Relaxed surfaces of Mn3Co4Ge6 (Cmm2)

Miller indices refer to the conventional cell with roughly a = 5.1 Å, b = 8.7 Å, c = 7.9 Å. A slab's termination, or an adsorbate's site, needn't be the most stable one. Unless it was free, the lattice is the bulk crystal's, which may come from another functional.

A (101) slab (20 Co, 30 Ge and 15 Mn atoms, net moment 75.1 μB), relaxed in r2SCAN with the first 17 atoms held:
65
Lattice="8.681 0 0 0 9.3392 0 0 0 24.9075" pbc="T T F"
Ge 0 4.35 10.987
Co 0 0.295 11.384
Co 4.34 4.983 11.396
Ge 4.34 0.797 11.708
Ge 1.435 1.869 12.4
Ge 7.246 1.869 12.4
Mn 2.17 4.278 12.448
Mn 6.511 4.278 12.448
Mn 0 6.546 12.405
Ge 2.885 6.684 12.494
Ge 5.796 6.684 12.494
Co 2.17 8.953 12.451
Co 6.511 8.953 12.451
Ge 4.34 2.976 13.115
Co 0 3.609 13.524
Co 4.34 8.26 13.512
Ge 0 8.762 13.836
Ge 2.423 0.479 7.684
Ge 6.258 0.479 7.684
Ge 4.34 3.423 7.685
Ge 1.341 4.804 7.858
Ge 7.34 4.804 7.858
Mn 2.046 7.326 7.989
Mn 6.635 7.326 7.989
Co 4.34 8.52 8.055
Co 2.173 2.689 8.286
Co 6.508 2.689 8.286
Ge 4.34 6.107 8.378
Mn 0 0.053 8.647
Co 4.34 1.219 9.193
Co 0 6.373 9.273
Ge 0 2.455 9.411
Co 2.088 0.934 10.206
Co 6.593 0.934 10.206
Mn 2.243 5.615 10.154
Mn 6.438 5.615 10.154
Ge 3.001 3.194 10.321
Ge 5.68 3.194 10.321
Mn 4.34 7.87 10.413
Ge 1.466 7.982 10.385
Ge 7.215 7.982 10.385
Mn 4.34 5.352 14.368
Ge 1.431 5.343 14.457
Ge 7.25 5.343 14.457
Ge 2.974 0.553 14.606
Ge 5.707 0.553 14.606
Co 2.246 7.658 14.698
Co 6.435 7.658 14.698
Mn 2.253 2.998 14.77
Mn 6.428 2.998 14.77
Ge 0 1.669 15.243
Co 0 6.88 15.441
Co 4.34 2.352 16.008
Ge 4.34 7.193 16.358
Mn 0 4.287 16.483
Co 2.327 5.834 16.469
Co 6.354 5.834 16.469
Co 4.34 4.65 16.733
Mn 2 1.156 16.922
Mn 6.681 1.156 16.922
Ge 1.418 7.981 16.996
Ge 7.263 7.981 16.996
Ge 4.34 0.227 17.402
Ge 2.358 3.61 17.416
Ge 6.323 3.61 17.416

A (132) slab (20 Co, 30 Ge and 15 Mn atoms, net moment 63 μB), relaxed in r2SCAN with the first 18 atoms held:
65
Lattice="8.7507 0 0 -0.0463 9.3174 0 0 0 25.5759" pbc="T T F"
Ge 7.274 8.059 10.747
Ge 0 4.36 11.372
Co 0.023 0.323 11.77
Mn 4.375 4.977 11.766
Ge 4.399 0.82 12.088
Ge 1.487 1.9 12.768
Ge 7.31 1.889 12.785
Co 2.199 4.317 12.836
Mn 6.575 4.299 12.824
Mn 0 6.561 12.781
Co 2.176 8.963 12.827
Co 6.551 8.957 12.824
Ge 2.921 6.704 12.863
Ge 5.829 6.695 12.876
Ge 4.399 3.005 13.488
Mn 0.023 3.621 13.882
Co 4.375 8.285 13.885
Ge 0 8.783 14.204
Ge 0.201 7.026 7.274
Mn 4.259 8.232 7.857
Ge 2.374 0.247 8.193
Ge 6.33 0.225 8.154
Ge 1.375 4.798 8.334
Ge 7.289 4.697 8.391
Mn 6.617 7.071 8.417
Co 1.756 2.471 8.624
Co 6.983 2.39 8.659
Co 2.136 7.109 8.697
Mn -0.044 9.21 8.928
Ge 4.363 6.051 9.164
Co 4.389 1.091 9.465
Mn 8.711 6.328 9.774
Ge -0.002 2.153 10.202
Ge 3.023 3.246 10.52
Ge 5.741 3.281 10.459
Co 2.297 0.991 10.664
Co 6.459 0.977 10.708
Mn 2.195 5.634 10.669
Co 6.546 5.682 10.705
Ge 1.471 8.048 10.799
Mn 4.299 8.024 10.771
Mn 4.336 5.195 14.707
Ge 1.492 5.36 14.887
Ge 3.035 0.524 15.012
Ge 5.835 0.571 14.954
Co 6.681 2.908 15.006
Mn 2.247 2.979 15.022
Ge 7.236 5.324 14.951
Co 6.5 7.643 14.984
Co 2.404 7.546 15.116
Ge 0.092 1.626 15.517
Co 0.02 6.956 15.722
Mn 4.488 2.554 16.24
Ge 4.478 7.209 16.287
Mn 0.04 3.976 16.698
Co 2.006 1.479 16.983
Co 6.578 6.108 17.006
Co 2.12 5.939 17.066
Ge 7.344 8.353 17.142
Mn 6.964 1.512 17.233
Co 4.337 4.989 17.164
Ge 1.472 8.369 17.164
Ge 6.338 3.839 17.619
Ge 2.528 3.651 17.691
Ge -0.024 6.259 18.14

A (021) slab (12 Co, 18 Ge and 9 Mn atoms, net moment 36.9 μB), relaxed in r2SCAN with the first 15 atoms held:
39
Lattice="5.0656 0 0 -2.5328 8.9666 0 0 0 25.0355" pbc="T T F"
Mn 2.533 2.053 10.299
Ge 0 6.173 10.938
Co 0 3.839 11.287
Mn -1.266 8.323 11.288
Mn 1.266 8.323 11.288
Ge 2.533 4.362 11.577
Ge 0 1.492 11.653
Ge 2.533 6.632 12.832
Ge 2.533 0.801 12.903
Co 1.266 2.794 13.189
Co 3.799 2.794 13.189
Co 0 7.291 13.197
Ge 0 4.783 13.45
Mn 2.533 8.919 14.097
Ge 2.533 4.072 14.736
Ge 2.533 8.261 7.135
Mn 1.276 1.442 7.502
Mn 3.79 1.442 7.502
Co 2.533 5.998 7.529
Ge 2.533 3.626 7.747
Ge 0 6.212 7.817
Ge 0 8.708 8.937
Ge 0 2.979 8.995
Co 0 0.462 9.448
Co -1.299 4.888 9.441
Co 1.299 4.888 9.441
Ge 2.533 6.938 9.662
Co 2.533 1.755 15.067
Mn -1.278 6.239 15.125
Mn 1.278 6.239 15.125
Ge 0 8.371 15.275
Ge 0 2.297 15.439
Ge 0 4.559 16.711
Co 1.181 0.535 16.758
Co 3.885 0.535 16.758
Co 2.533 5.059 16.977
Ge 2.533 2.524 17.292
Ge 2.533 7.506 17.306
Mn 0 7.03 17.502

A (132) slab (20 Co, 30 Ge and 15 Mn atoms, net moment 65.6 μB), relaxed in r2SCAN with the first 26 atoms held:
65
Lattice="8.7507 0 0 -0.0463 9.3174 0 0 0 24.5404" pbc="T T F"
Ge 4.352 5.715 10.655
Mn -0.023 6.332 11.05
Co 4.375 1.678 11.053
Ge 0 2.176 11.372
Co 2.199 0.995 12.107
Co 6.575 1 12.111
Ge 2.911 3.245 12.068
Ge 5.839 3.255 12.051
Mn 2.176 5.654 12.108
Co 6.551 5.672 12.119
Mn 4.352 7.916 12.065
Ge 7.274 8.059 12.147
Ge 1.431 8.05 12.16
Ge 0 4.36 12.771
Co 0.023 0.323 13.169
Mn 4.375 4.977 13.166
Ge 4.399 0.82 13.488
Ge 1.487 1.9 14.167
Ge 7.31 1.889 14.184
Co 2.199 4.317 14.235
Mn 6.575 4.299 14.223
Mn 0 6.561 14.18
Co 2.176 8.963 14.227
Co 6.551 8.957 14.223
Ge 2.921 6.704 14.262
Ge 5.829 6.695 14.276
Ge 8.721 4.735 7.343
Ge 5.731 6.101 7.599
Ge 1.657 1.604 7.702
Ge 7.063 1.554 7.733
Ge 2.976 6.04 7.664
Mn 2.002 8.439 7.713
Co 2.144 3.883 7.898
Co 6.453 3.87 7.963
Co 6.59 8.451 8.008
Mn 4.408 1.317 8.204
Ge 8.669 7.135 8.478
Co 8.72 2.913 8.901
Mn 4.303 7.737 8.906
Ge 4.307 3.631 9.233
Mn 8.726 0.323 9.346
Ge 1.421 4.64 9.909
Mn 6.533 6.988 9.941
Ge 2.82 0.105 10.007
Co 6.585 2.328 10.012
Co 2.187 2.384 9.991
Ge 7.296 4.566 9.987
Co 2.135 7.059 9.984
Ge 5.881 0.073 10.08
Ge 4.41 2.987 14.876
Co 4.349 8.323 15.205
Mn 0.049 3.982 15.492
Ge 8.675 8.813 15.746
Mn 4.385 5.399 16.065
Co 6.58 2.809 16.211
Co 2.026 7.536 16.231
Co 6.625 7.467 16.274
Ge 5.891 0.44 16.401
Mn 2.244 2.823 16.366
Ge 3.009 0.403 16.534
Co 8.677 6.454 16.613
Ge 1.915 5.204 16.785
Ge 8.7 1.821 16.861
Ge 6.849 5.046 16.895
Mn 4.6 2.52 17.485

A (131) slab (20 Co, 30 Ge and 15 Mn atoms, net moment 59.4 μB), relaxed in r2SCAN with the first 23 atoms held:
65
Lattice="8.7507 0 0 4.3522 8.2385 0 0 0 26.0689" pbc="T T F"
Mn 8.751 7.42 11.121
Ge 5.829 7.574 11.179
Ge 11.672 7.579 11.164
Co 8.774 1.131 11.746
Mn 6.575 5.245 11.744
Co 10.95 5.265 11.75
Ge 4.399 1.694 11.926
Ge 7.31 2.906 12.324
Ge 10.238 2.912 12.305
Ge 4.399 4.165 12.717
Co 2.222 0.748 12.942
Co 6.598 0.742 12.94
Mn 8.774 4.862 12.94
Mn 4.399 6.654 13.514
Ge 7.32 6.813 13.557
Ge 10.228 6.808 13.572
Co 4.422 0.365 14.138
Co 6.598 4.499 14.143
Mn 10.973 4.479 14.137
Ge 8.797 0.928 14.319
Ge 2.958 2.14 14.717
Ge 5.886 2.146 14.698
Ge 8.797 3.399 15.11
Ge 4.313 3.014 7.381
Ge 10.006 4.337 7.566
Ge 7.162 4.467 7.591
Ge 4.443 5.656 8.004
Co 6.487 2.35 8.149
Mn 8.664 6.411 8.069
Co 2.13 2.346 8.234
Ge 2.84 0.142 8.612
Ge 5.875 0.143 8.587
Mn 4.448 8.114 8.923
Mn 10.999 6.097 9.209
Co 6.534 6.077 9.36
Co 4.367 1.821 9.504
Ge 8.734 2.437 9.515
Ge 2.94 3.706 9.922
Ge 5.814 3.698 9.925
Ge 8.75 4.949 10.274
Co 6.617 1.503 10.522
Co 2.188 1.506 10.554
Mn 4.367 5.644 10.604
Mn 4.432 4.054 15.306
Co 2.298 0.017 15.405
Co 6.558 0.037 15.394
Mn 8.723 5.937 15.775
Ge 5.839 6.03 15.839
Ge 11.692 5.995 15.885
Co 4.401 7.805 16.356
Co 2.306 3.669 16.537
Mn 6.64 3.744 16.545
Ge 4.468 0.184 16.732
Ge 1.433 1.227 17.418
Ge 7.479 1.212 17.48
Ge 4.494 2.605 17.481
Co 6.734 7.209 17.588
Co 10.937 7.268 17.61
Mn 8.862 3.73 17.88
Mn 4.494 5.287 17.99
Co 8.773 6.361 18.239
Co 6.497 2.961 18.758
Ge 10.783 5.272 18.852
Mn 2.534 2.883 18.985
Ge 6.907 5.236 19.006

A (221) slab (20 Co, 30 Ge and 15 Mn atoms, net moment 61.3 μB), relaxed in r2SCAN with the first 26 atoms held:
65
Lattice="5.0254 0 0 2.4724 16.2906 0 0 0 24.4618" pbc="T T F"
Ge 5.006 8.448 10.337
Ge 2.472 13.72 10.298
Mn 1.236 6.28 10.495
Co 3.749 6.3 10.5
Mn 4.985 14.425 10.495
Ge 2.509 4.111 10.641
Mn 2.472 16.238 11
Ge 4.989 12.057 11.354
Co 2.513 1.919 11.55
Co 3.749 10.058 11.548
Co 6.262 10.065 11.55
Ge 5.025 2.489 11.709
Ge 2.492 8.054 11.751
Ge 5.025 4.988 12.405
Ge 5.006 16.006 12.445
Mn 2.513 5.693 12.602
Mn 6.262 13.838 12.602
Co 3.749 13.858 12.608
Ge 2.509 11.669 12.748
Mn 5.025 7.505 13.107
Ge 2.516 3.324 13.462
Co 1.277 1.325 13.655
Co 3.789 1.332 13.657
Co 2.513 9.477 13.657
Ge 5.025 10.046 13.816
Ge 2.492 15.612 13.858
Ge 2.393 13.165 7.093
Ge 4.971 9.228 7.321
Co 4.985 3.095 7.414
Co 3.632 11.147 7.537
Co 6.335 11.119 7.523
Ge 2.482 3.435 7.562
Mn 2.457 8.731 7.898
Ge 4.872 0.865 8.116
Ge 2.466 6.132 8.209
Mn 4.945 6.903 8.177
Mn 3.679 15.055 8.229
Ge 5.021 12.913 8.305
Co 6.307 14.966 8.541
Ge 4.978 4.536 9.246
Ge 2.529 0.51 9.501
Co 1.213 2.462 9.498
Co 3.773 2.506 9.511
Co 4.997 10.663 9.489
Ge 2.485 11.141 9.684
Ge 2.508 7.251 14.47
Ge 5.039 12.574 14.553
Mn 3.88 5.121 14.729
Co 1.33 5.058 14.762
Mn 2.535 13.211 14.767
Ge 5.085 2.825 15.034
Co 3.869 8.764 15.723
Co 6.217 8.774 15.707
Co 5.098 0.518 15.819
Ge 2.543 1.268 15.768
Ge 2.516 10.744 15.827
Mn 5.014 14.938 16.02
Ge 5.088 6.809 16.467
Ge 2.62 3.723 16.713
Co 6.234 12.663 16.689
Mn 2.54 6.336 16.896
Mn 5.155 4.43 17.02
Ge 5.15 10.45 16.98
Ge 2.469 14.722 16.961
Mn 3.819 12.639 17.133

A (221) slab (20 Co, 30 Ge and 15 Mn atoms, net moment 57.5 μB), relaxed in r2SCAN with the first 23 atoms held:
65
Lattice="5.0254 0 0 2.4724 16.2906 0 0 0 25.1703" pbc="T T F"
Ge 2.509 4.111 10.641
Mn 2.472 16.238 11
Ge 4.989 12.057 11.354
Co 2.513 1.919 11.55
Co 3.749 10.058 11.548
Co 6.262 10.065 11.55
Ge 5.025 2.489 11.709
Ge 2.492 8.054 11.751
Ge 5.025 4.988 12.405
Ge 5.006 16.006 12.445
Mn 2.513 5.693 12.602
Mn 6.262 13.838 12.602
Co 3.749 13.858 12.608
Ge 2.509 11.669 12.748
Mn 5.025 7.505 13.107
Ge 2.516 3.324 13.462
Co 1.277 1.325 13.655
Co 3.789 1.332 13.657
Co 2.513 9.477 13.657
Ge 5.025 10.046 13.816
Ge 2.492 15.612 13.858
Ge 5.025 12.545 14.513
Ge 2.534 7.273 14.552
Ge 2.383 13.128 7.021
Ge 4.896 9.19 7.463
Co 6.304 11.071 7.473
Co 3.564 11.114 7.61
Ge 4.94 0.821 8.229
Ge 2.54 6.371 8.246
Mn 5.012 6.805 8.167
Ge 5.004 12.866 8.222
Mn 3.671 15.011 8.154
Co 6.293 14.948 8.48
Mn 2.381 8.89 8.754
Ge 4.909 4.527 9.021
Ge 2.49 0.532 9.37
Co 1.116 2.486 9.536
Co 3.847 2.479 9.526
Co 5.048 10.725 9.486
Ge 2.493 11.269 9.745
Ge 4.993 8.468 10.272
Ge 2.495 13.737 10.27
Mn 4.998 14.44 10.432
Mn 1.231 6.279 10.463
Co 3.78 6.324 10.521
Mn 3.816 5.063 14.724
Co 1.298 5.074 14.771
Mn 2.524 13.246 14.757
Ge 5.077 2.834 15.023
Co 6.161 8.817 15.607
Ge 2.437 10.831 15.719
Co 5.08 0.526 15.812
Ge 2.534 1.236 15.756
Co 3.695 8.887 15.861
Mn 4.981 14.913 16.015
Ge 5.014 6.788 16.1
Ge 2.545 3.657 16.721
Co 6.199 12.662 16.67
Mn 2.515 6.19 16.977
Ge 2.444 14.733 16.963
Mn 5.07 4.443 17.051
Mn 3.79 12.624 17.099
Ge 5.19 10.442 17.159
Co 5.134 8.254 17.897
Ge 2.529 8.602 17.922

A (041) slab (20 Co, 30 Ge and 15 Mn atoms, net moment 54.5 μB), relaxed in r2SCAN with the first 26 atoms held:
65
Lattice="5.0656 0 0 -2.5328 16.2813 0 0 0 24.4033" pbc="T T F"
Ge 0 8.437 10.343
Ge 2.533 13.71 10.291
Mn 1.266 6.274 10.487
Mn 3.799 6.274 10.487
Co 0 14.435 10.492
Ge 2.533 4.102 10.648
Mn 2.533 16.229 10.988
Ge 0 12.056 11.323
Co 2.533 1.914 11.532
Co -1.266 10.061 11.534
Co 1.266 10.061 11.534
Ge 0 2.49 11.692
Ge 2.533 8.056 11.721
Ge 0 4.99 12.383
Ge 0 15.999 12.435
Co 2.533 5.716 12.584
Mn -1.266 13.837 12.578
Mn 1.266 13.837 12.578
Ge 2.533 11.664 12.74
Mn 0 7.509 13.08
Ge 2.533 3.337 13.415
Co 1.266 1.342 13.626
Co 3.799 1.342 13.626
Co 2.533 9.476 13.624
Ge 0 10.052 13.783
Ge 2.533 15.618 13.812
Ge 2.533 12.986 7.085
Co 0 3.043 7.394
Ge 0 9.032 7.433
Ge 2.533 3.438 7.553
Co -1.367 10.948 7.562
Co 1.367 10.948 7.562
Mn 2.533 8.543 7.829
Ge 0 0.834 8.185
Ge 2.533 6.016 8.192
Ge 0 12.82 8.303
Mn -1.299 14.942 8.35
Mn 1.299 14.942 8.35
Co 0 6.888 8.434
Ge 0 4.562 9.166
Ge 2.533 0.525 9.486
Co 1.239 2.503 9.499
Co 3.827 2.503 9.499
Co 0 10.653 9.455
Ge 2.533 11.09 9.707
Ge 2.533 7.263 14.373
Ge 0 12.563 14.485
Mn 1.251 5.151 14.684
Mn 3.815 5.151 14.684
Co 2.533 13.205 14.651
Ge 0 2.849 15.028
Mn 0 15.016 15.527
Co -1.198 8.724 15.631
Co 1.198 8.724 15.631
Co 0 0.585 15.724
Ge 2.533 10.709 15.714
Ge 2.533 1.359 15.771
Ge 2.533 3.853 16.645
Ge 0 6.92 16.578
Co 0 4.605 16.654
Mn -1.255 12.699 16.799
Mn 1.255 12.699 16.799
Ge 2.533 14.817 16.763
Mn 2.533 6.456 16.854
Ge 0 10.417 16.862

A (001) slab (4 Co, 6 Ge and 3 Mn atoms, net moment 11.1 μB), relaxed in RPBE with the first 7 atoms held:
13
Lattice="5.0873 0 0 -2.4994 4.4309 0 0 0 20.8696" pbc="T T F"
Ge 0 0 5.914
Mn 2.544 0 6.522
Mn -1.25 2.215 6.522
Co 1.294 2.215 6.723
Mn 0 0 8.504
Ge 2.556 1.479 8.64
Ge 0.032 2.952 8.64
Co 2.544 0 10.554
Co -1.25 2.215 10.554
Co 1.294 2.215 10.651
Ge 0 0 10.986
Ge 2.594 1.456 12.6
Ge -0.006 2.975 12.6

A (001) slab with CO added as an adsorbate (1 C, 4 Co, 6 Ge, 3 Mn and 1 O atoms, net moment 10.3 μB), relaxed in RPBE with the first 6 atoms held:
15
Lattice="5.0873 0 0 -2.4994 4.4309 0 0 0 20.8696" pbc="T T F"
Ge 2.569 1.471 5.787
Ge 0.019 2.96 5.787
Ge 0 0 7.384
Co 2.544 0 7.812
Co -1.25 2.215 7.812
Co 1.294 2.215 7.805
Ge 2.56 1.475 9.752
Ge 0.027 2.955 9.752
Mn 0 0 9.888
Co 1.294 2.216 11.753
Mn 2.544 0 11.874
Mn -1.25 2.216 11.874
Ge 0 0 12.425
C 1.293 2.213 13.514
O 1.293 2.213 14.684

A (001) slab with CO added as an adsorbate (1 C, 4 Co, 6 Ge, 3 Mn and 1 O atoms, net moment 9.7 μB), relaxed in RPBE with the first 6 atoms held:
15
Lattice="5.0873 0 0 -2.4994 4.4309 0 0 0 20.8696" pbc="T T F"
Ge 2.569 1.471 5.787
Ge 0.019 2.96 5.787
Ge 0 0 7.384
Co 2.544 0 7.812
Co -1.25 2.215 7.812
Co 1.294 2.215 7.805
Mn 0.002 0.021 9.836
Ge 2.563 1.459 9.755
Ge 0.018 2.977 9.758
Co 1.286 2.208 11.691
Mn 2.543 0.025 11.907
Mn -1.227 2.186 11.912
Ge 2.588 4.356 12.35
C 2.465 0.921 13.518
O 2.443 1.306 14.629

A (001) slab with CO2H added as an adsorbate (1 C, 4 Co, 6 Ge, 1 H, 3 Mn and 2 O atoms, net moment 9.7 μB), relaxed in RPBE with the first 6 atoms held:
17
Lattice="5.0873 0 0 -2.4994 4.4309 0 0 0 20.8696" pbc="T T F"
Ge 2.569 1.471 5.787
Ge 0.019 2.96 5.787
Ge 0 0 7.384
Co 2.544 0 7.812
Co -1.25 2.215 7.812
Co 1.294 2.215 7.805
Mn 0.075 0.058 9.798
Ge 2.622 1.46 9.781
Ge -0.015 2.982 9.776
Co 1.284 2.196 11.588
Mn -0.049 4.396 11.997
Mn 3.822 2.197 12.056
Ge 2.468 4.388 12.259
C -0.284 3.705 13.882
O -0.824 2.573 14.08
H 2.996 0.782 14.755
O 0.074 4.363 14.999

A (001) slab with CO2H added as an adsorbate (1 C, 4 Co, 6 Ge, 1 H, 3 Mn and 2 O atoms, net moment 10.1 μB), relaxed in RPBE with the first 6 atoms held:
17
Lattice="5.0873 0 0 -2.4994 4.4309 0 0 0 20.8696" pbc="T T F"
Ge 2.569 1.471 5.787
Ge 0.019 2.96 5.787
Ge 0 0 7.384
Co 2.544 0 7.812
Co -1.25 2.215 7.812
Co 1.294 2.215 7.805
Ge 2.553 1.427 9.78
Ge 0.057 2.959 9.772
Mn 2.599 4.292 9.803
Mn -1.254 2.273 11.843
Co 1.321 2.292 11.828
Mn 2.587 0.031 11.982
Ge 0.07 0.129 12.268
C 0.925 2.719 13.672
O 0.252 3.769 13.954
H 1.816 1.236 14.487
O 1.288 2.015 14.759

A (001) slab with CO2H added as an adsorbate (1 C, 4 Co, 6 Ge, 1 H, 3 Mn and 2 O atoms, net moment 11.1 μB), relaxed in RPBE with the first 7 atoms held:
17
Lattice="5.0873 0 0 -2.4994 4.4309 0 0 0 20.8696" pbc="T T F"
Ge 0 0 5.914
Mn 2.544 0 6.522
Mn -1.25 2.215 6.522
Co 1.294 2.215 6.723
Mn 0 0 8.504
Ge 2.556 1.479 8.64
Ge 0.032 2.952 8.64
Co 2.315 0.025 10.518
Co -1.132 2.052 10.62
Co 1.408 2.443 10.616
Ge -0.002 0.023 10.996
Ge 2.552 1.453 12.526
Ge 0.027 3.027 12.492
C 0.09 2.634 14.561
H 0.996 4.317 14.944
O -0.37 1.582 14.964
O 0.668 3.506 15.394

A (001) slab (4 Co, 6 Ge and 3 Mn atoms, net moment 11.2 μB), relaxed in RPBE with the first 6 atoms held:
13
Lattice="5.0873 0 0 -2.4994 4.4309 0 0 0 20.8696" pbc="T T F"
Ge 2.569 1.471 5.787
Ge 0.019 2.96 5.787
Ge 0 0 7.384
Co 2.544 0 7.812
Co -1.25 2.215 7.812
Co 1.294 2.215 7.805
Ge 2.568 1.472 9.747
Ge 0.021 2.96 9.747
Mn 5.081 0.005 9.893
Co 1.296 2.213 11.656
Mn -1.247 2.214 11.863
Mn 0.049 4.429 11.863
Ge -2.496 4.43 12.481
